Relaxed structures: RbZnF3

In RbZnF3, one Zn atom in 8 was replaced by Al or Cd. All runs used one cell of 40 atoms, in which the atoms and the lattice relaxed.

Al substituting for Zn in RbZnF3 (Pm-3m), 1 in 8, spin-polarized, relaxed in PBEsol (VASP):
{"group": "Pm-3m", "cell": {"a": 8.258}, "sites": [["Al", "1a", 0, 0, 0], ["F", "6e", 0, 0, 0.223], ["F", "6f", 0.2482, 0.5, 0.5], ["F", "12h", 0, 0.2451, 0.5], ["Rb", "8g", 0.2524, 0.2524, 0.2524], ["Zn", "1b", 0.5, 0.5, 0.5], ["Zn", "3c", 0, 0.5, 0.5], ["Zn", "3d", 0, 0, 0.5]]}

Cd substituting for Zn in RbZnF3 (Pm-3m), 1 in 8, relaxed in PBEsol (VASP):
{"group": "Pm-3m", "cell": {"a": 8.303}, "sites": [["Cd", "1a", 0, 0, 0], ["F", "6e", 0, 0, 0.2638], ["F", "6f", 0.2514, 0.5, 0.5], ["F", "12h", 0, 0.2525, 0.5], ["Rb", "8g", 0.2531, 0.2531, 0.2531], ["Zn", "1b", 0.5, 0.5, 0.5], ["Zn", "3c", 0, 0.5, 0.5], ["Zn", "3d", 0, 0, 0.5]]}
